Relaxed structures: I4/mmm NbPd3(001) on P-4m2 Si3Ge(110) [diamond structure (100)]

2 cells of NbPd3(001) on 1 of Si3Ge(110), with [1-10] along [1-10]; the film is strained by −0.3% and −0.7% in the plane and +0.6% along its normal. The learned potential PET-MAD placed the film on the substrate, for up to three pairs of terminations. DFT then relaxed up to 6 Å on each side of the interface, with the rest of the substrate held and the rest of the film rigid, and the same atoms of each slab alone.

The interface (9 Ge, 4 H, 6 Nb, 18 Pd and 27 Si atoms), relaxed in r2SCAN+rVV10:
64
Lattice="5.4703 0 0 0 5.496 0 0 0 50.4" pbc="T T F"
H 3.181 0.549 6.96
H 4.9 2.248 6.955
Si 4.038 1.404 7.827
H 0.775 4.768 8.206
H 1.963 3.562 8.34
Ge 5.4 0.074 9.189
Si 2.776 2.713 9.247
Si 1.348 1.402 10.561
Si 4.125 4.102 10.561
Si 0.007 2.755 11.941
Ge 2.729 5.493 11.925
Si 4.098 1.408 13.296
Si 1.374 4.09 13.306
Ge 0 0 14.669
Si 2.735 2.748 14.669
Si 1.368 1.401 16.037
Si 4.103 4.095 16.037
Ge 2.735 0 17.404
Si 0 2.748 17.404
Si 4.103 1.401 18.772
Si 1.368 4.095 18.772
Ge 0 0 20.139
Si 2.735 2.748 20.139
Si 1.368 1.401 21.507
Si 4.103 4.095 21.507
Ge 2.735 0 22.875
Si 0 2.748 22.875
Si 4.103 1.401 24.242
Si 1.368 4.095 24.242
Ge 0 0 25.61
Si 2.735 2.748 25.61
Si 1.38 1.386 27.003
Si 4.068 4.13 26.951
Si 5.429 2.784 28.263
Ge 2.748 5.472 28.427
Si 4.18 1.451 29.717
Si 1.329 3.985 29.726
Ge 0.214 0.135 31.085
Si 2.615 2.542 31.123
Si 3.731 4.463 31.95
Pd 2.109 0.691 32.837
Nb 4.842 0.617 33.647
Pd 4.901 3.315 33.679
Nb 2.12 3.374 33.659
Pd 0.756 1.976 35.591
Pd 3.432 1.978 35.57
Pd 0.753 4.791 35.571
Pd 3.449 4.773 35.603
Nb 2.102 0.626 37.621
Pd 4.839 0.637 37.588
Pd 2.093 3.373 37.585
Nb 4.835 3.378 37.572
Pd 0.735 2.001 39.577
Pd 3.47 2.002 39.577
Pd 0.735 4.75 39.577
Pd 3.47 4.749 39.577
Pd 2.101 0.629 41.594
Nb 4.84 0.63 41.61
Nb 2.105 3.378 41.61
Pd 4.836 3.377 41.594
Pd 0.737 2.004 43.472
Pd 3.471 2.003 43.473
Pd 0.736 4.751 43.473
Pd 3.472 4.752 43.472

The strained slab of I4/mmm NbPd3(001) alone (6 Nb and 18 Pd atoms), relaxed in r2SCAN+rVV10:
24
Lattice="5.4703 0 0 0 5.496 0 0 0 23.04" pbc="T T F"
Pd 2.063 0.653 6.568
Nb 4.803 0.651 6.616
Nb 2.067 3.399 6.616
Pd 4.798 3.401 6.568
Pd 0.698 2.026 8.567
Pd 3.433 2.026 8.567
Pd 0.698 4.774 8.567
Pd 3.433 4.774 8.567
Nb 2.065 0.652 10.604
Pd 4.8 0.651 10.584
Pd 2.065 3.399 10.584
Nb 4.8 3.4 10.604
Pd 0.697 2.025 12.578
Pd 3.433 2.025 12.577
Pd 0.698 4.773 12.577
Pd 3.432 4.773 12.578
Pd 2.063 0.653 14.595
Nb 4.803 0.654 14.61
Nb 2.068 3.402 14.61
Pd 4.799 3.401 14.595
Pd 0.699 2.027 16.473
Pd 3.434 2.027 16.473
Pd 0.699 4.775 16.473
Pd 3.434 4.775 16.473

The interface (9 Ge, 4 H, 6 Nb, 18 Pd and 27 Si atoms), relaxed in r2SCAN+rVV10:
64
Lattice="5.4703 0 0 0 5.496 0 0 0 50.4" pbc="T T F"
H 3.181 0.549 6.982
H 4.9 2.248 6.976
Si 4.038 1.404 7.849
H 0.775 4.768 8.228
H 1.963 3.562 8.362
Ge 5.4 0.074 9.211
Si 2.776 2.713 9.268
Si 1.348 1.402 10.583
Si 4.125 4.102 10.583
Ge 2.729 5.493 11.947
Si 0.007 2.755 11.963
Si 4.098 1.408 13.317
Si 1.374 4.09 13.327
Ge 0 0 14.691
Si 2.735 2.748 14.691
Si 1.368 1.401 16.058
Si 4.103 4.095 16.058
Ge 2.735 0 17.426
Si 0 2.748 17.426
Si 4.103 1.401 18.794
Si 1.368 4.095 18.794
Ge 0 0 20.161
Si 2.735 2.748 20.161
Si 1.368 1.401 21.529
Si 4.103 4.095 21.529
Ge 2.735 0 22.896
Si 0 2.748 22.896
Si 4.103 1.401 24.264
Si 1.368 4.095 24.264
Ge 0 0 25.631
Si 2.735 2.748 25.631
Si 1.401 1.364 27.021
Si 4.094 4.107 26.983
Si 5.464 2.75 28.299
Ge 2.773 5.452 28.451
Si 4.193 1.435 29.767
Si 1.367 3.958 29.767
Ge 0.246 0.102 31.122
Si 2.643 2.519 31.201
Si 3.493 4.716 31.976
Pd 1.991 0.793 32.881
Pd 4.759 0.648 33.467
Pd 4.803 3.389 33.492
Pd 2.059 3.473 33.453
Pd 0.761 1.975 35.327
Nb 3.42 2.103 35.419
Nb 0.617 4.791 35.427
Pd 3.305 4.905 35.355
Pd 2.024 0.697 37.422
Pd 4.76 0.699 37.392
Pd 2.023 3.443 37.394
Pd 4.762 3.441 37.366
Nb 0.658 2.067 39.383
Pd 3.396 2.068 39.425
Pd 0.661 4.816 39.425
Nb 3.393 4.815 39.383
Pd 2.029 0.694 41.436
Pd 4.764 0.693 41.437
Pd 2.029 3.441 41.437
Pd 4.765 3.442 41.436
Pd 0.659 2.071 43.42
Nb 3.401 2.069 43.371
Nb 0.666 4.817 43.371
Pd 3.394 4.819 43.42

The strained slab of I4/mmm NbPd3(001) alone (6 Nb and 18 Pd atoms), relaxed in r2SCAN+rVV10:
24
Lattice="5.4703 0 0 0 5.496 0 0 0 23.04" pbc="T T F"
Pd 2.07 0.646 6.571
Pd 4.805 0.646 6.571
Pd 2.069 3.394 6.571
Pd 4.805 3.394 6.571
Pd 0.702 2.02 8.438
Nb 3.437 2.02 8.444
Nb 0.702 4.768 8.444
Pd 3.437 4.768 8.438
Pd 2.069 0.646 10.474
Pd 4.804 0.646 10.474
Pd 2.069 3.394 10.474
Pd 4.804 3.394 10.474
Nb 0.7 2.019 12.436
Nb 3.435 4.767 12.436
Pd 3.438 2.02 12.478
Pd 0.703 4.768 12.478
Pd 2.071 0.646 14.49
Pd 4.806 0.646 14.491
Pd 2.071 3.394 14.491
Pd 4.806 3.394 14.49
Nb 3.443 2.022 16.424
Nb 0.707 4.77 16.424
Pd 0.701 2.024 16.473
Pd 3.436 4.772 16.473
